Relaxed structures: Ru(0001) on B2O3(01−11) (trigonal boria structure)

The metal film is strained to fit the substrate, and the learned potential PET-MAD placed it. DFT then relaxed the substrate's upper half and the film's two nearest planes, with the rest of the film rigid.

The substrate's slab alone (54 B and 81 O atoms), relaxed in r2SCAN+rVV10:
135
Lattice="2.1619 9.0341 0 -12.9715 0 0 0 0 28.6861" pbc="T T F"
O -11.2 1.654 5.5
O -6.876 1.654 5.5
O -2.552 1.654 5.5
O -9.105 8.329 5.776
O -4.781 8.329 5.776
O -0.458 8.329 5.776
B -10.619 0.506 5.929
B -6.295 0.506 5.929
B -1.971 0.506 5.929
O -8.33 3.383 6.043
O -4.006 3.383 6.043
O 0.318 3.383 6.043
B -8.817 4.572 6.436
B -4.493 4.572 6.436
B -0.169 4.572 6.436
O -10.181 4.724 6.381
O -5.858 4.724 6.381
O -1.534 4.724 6.381
B -11.759 2.461 6.46
B -7.436 2.461 6.46
B -3.112 2.461 6.46
O -9.509 0.568 6.755
O -5.186 0.568 6.755
O -0.862 0.568 6.755
O -8.018 5.652 6.752
O -3.695 5.652 6.752
O 0.629 5.652 6.752
B -10.969 5.764 6.763
B -6.646 5.764 6.763
B -2.322 5.764 6.763
B -9.37 7.736 6.985
B -5.046 7.736 6.985
B -0.722 7.736 6.985
O -10.468 6.954 7.183
O -6.144 6.954 7.183
O -1.82 6.954 7.183
O -11.453 2.213 7.79
O -7.129 2.213 7.79
O -2.806 2.213 7.79
B -9.818 0.044 7.981
B -5.494 0.044 7.981
B -1.17 0.044 7.981
O -8.699 8.184 8.108
O -4.375 8.184 8.108
O -0.051 8.184 8.108
O -8.79 3.432 8.932
O -4.467 3.432 8.932
O -0.143 3.432 8.932
B -12.043 2.578 8.971
B -7.719 2.578 8.971
B -3.395 2.578 8.971
O -9.113 0.453 9.068
O -4.789 0.453 9.068
O -0.466 0.453 9.068
O -10.483 4.891 9.532
O -6.159 4.891 9.532
O -1.835 4.891 9.532
B -9.447 4.095 9.93
B -5.123 4.095 9.93
B -0.8 4.095 9.93
O -8.012 6.233 9.938
O -3.688 6.233 9.938
O 0.635 6.233 9.938
B -10.973 6.078 9.995
B -6.649 6.078 9.995
B -2.326 6.078 9.995
O -11.463 2.162 10.154
O -7.139 2.162 10.154
O -2.815 2.162 10.154
O -10.175 7.152 10.309
O -5.851 7.152 10.309
O -1.527 7.152 10.309
B -8.81 7.3 10.263
B -4.486 7.3 10.263
B -0.162 7.3 10.263
B -9.415 0.202 10.393
B -5.091 0.202 10.393
B -0.767 0.202 10.393
O -8.306 8.461 10.788
O -3.982 8.461 10.788
O 0.342 8.461 10.788
O -9.11 3.875 11.239
O -4.786 3.875 11.239
O -0.463 3.875 11.239
B -12.025 1.74 11.34
B -7.701 1.74 11.34
B -3.377 1.74 11.34
O -8.756 0.865 11.387
O -4.432 0.865 11.387
O -0.108 0.865 11.387
O -10.841 5.208 12.191
O -6.517 5.208 12.191
O -2.193 5.208 12.191
B -9.808 4.301 12.324
B -5.484 4.301 12.324
B -1.16 4.301 12.324
O -11.442 2.121 12.519
O -7.118 2.121 12.519
O -2.794 2.121 12.519
O -8.297 6.427 13.112
O -3.973 6.427 13.112
O 0.35 6.427 13.112
B -11.519 5.652 13.313
B -7.195 5.652 13.313
B -2.872 5.652 13.313
O -9.506 3.777 13.55
O -5.182 3.777 13.55
O -0.858 3.777 13.55
B -8.799 7.614 13.538
B -4.475 7.614 13.538
B -0.152 7.614 13.538
O -10.173 7.727 13.547
O -5.849 7.727 13.547
O -1.525 7.727 13.547
B -11.752 1.88 13.849
B -7.428 1.88 13.849
B -3.104 1.88 13.849
O -8.011 8.65 13.934
O -3.688 8.65 13.934
O 0.636 8.65 13.934
B -6.648 8.806 13.871
B -2.324 8.806 13.871
B 2 8.806 13.871
O -12.646 0.96 14.269
O -8.323 0.96 14.269
O -3.999 0.96 14.269
B -10.616 3.842 14.374
B -6.292 3.841 14.374
B -1.968 3.841 14.374
O -11.263 5.054 14.521
O -6.939 5.054 14.521
O -2.615 5.054 14.521
O -11.199 2.695 14.806
O -6.875 2.695 14.806
O -2.551 2.695 14.806

The strained film alone (72 Ru atoms), relaxed in r2SCAN+rVV10:
72
Lattice="2.1619 9.0341 0 -12.9715 0 0 0 0 28.6861" pbc="T T F"
Ru -4.452 0.373 17.213
Ru -7.214 0.875 17.213
Ru -9.976 1.377 17.213
Ru 0.233 1.878 17.213
Ru -2.53 2.38 17.213
Ru -5.292 2.882 17.213
Ru -8.055 3.384 17.213
Ru -10.817 3.886 17.213
Ru -0.608 4.388 17.213
Ru -3.371 4.89 17.213
Ru -6.133 5.392 17.213
Ru -8.896 5.894 17.213
Ru 1.313 6.395 17.213
Ru -1.449 6.897 17.213
Ru -4.211 7.399 17.213
Ru -6.974 7.901 17.213
Ru -9.736 8.403 17.213
Ru 0.473 8.905 17.213
Ru -8.74 0.39 19.238
Ru -11.502 0.892 19.238
Ru -1.293 1.393 19.238
Ru -4.056 1.895 19.238
Ru -6.818 2.397 19.238
Ru -9.581 2.899 19.238
Ru 0.628 3.401 19.238
Ru -2.134 3.903 19.238
Ru -4.897 4.405 19.238
Ru -7.659 4.907 19.238
Ru -10.421 5.409 19.238
Ru -0.213 5.91 19.238
Ru -2.975 6.412 19.238
Ru -5.737 6.914 19.238
Ru -8.5 7.416 19.238
Ru 1.709 7.918 19.238
Ru -1.053 8.42 19.238
Ru -3.816 8.922 19.238
Ru -4.45 0.37 21.341
Ru -7.212 0.872 21.341
Ru -9.975 1.374 21.341
Ru 0.235 1.876 21.341
Ru -2.528 2.378 21.341
Ru -5.29 2.88 21.341
Ru -8.053 3.382 21.341
Ru -10.815 3.883 21.341
Ru -0.606 4.385 21.341
Ru -3.369 4.887 21.341
Ru -6.131 5.389 21.341
Ru -8.894 5.891 21.341
Ru 1.316 6.393 21.341
Ru -1.447 6.895 21.341
Ru -4.209 7.397 21.341
Ru -6.972 7.899 21.341
Ru -9.734 8.4 21.341
Ru 0.475 8.902 21.341
Ru -8.774 0.37 23.469
Ru -11.536 0.872 23.469
Ru -1.327 1.374 23.469
Ru -4.089 1.876 23.469
Ru -6.852 2.378 23.469
Ru -9.614 2.88 23.469
Ru 0.595 3.382 23.469
Ru -2.168 3.883 23.469
Ru -4.93 4.385 23.469
Ru -7.692 4.887 23.469
Ru -10.455 5.389 23.469
Ru -0.246 5.891 23.469
Ru -3.008 6.393 23.469
Ru -5.771 6.895 23.469
Ru -8.533 7.397 23.469
Ru 1.676 7.899 23.469
Ru -1.087 8.4 23.469
Ru -3.849 8.902 23.469
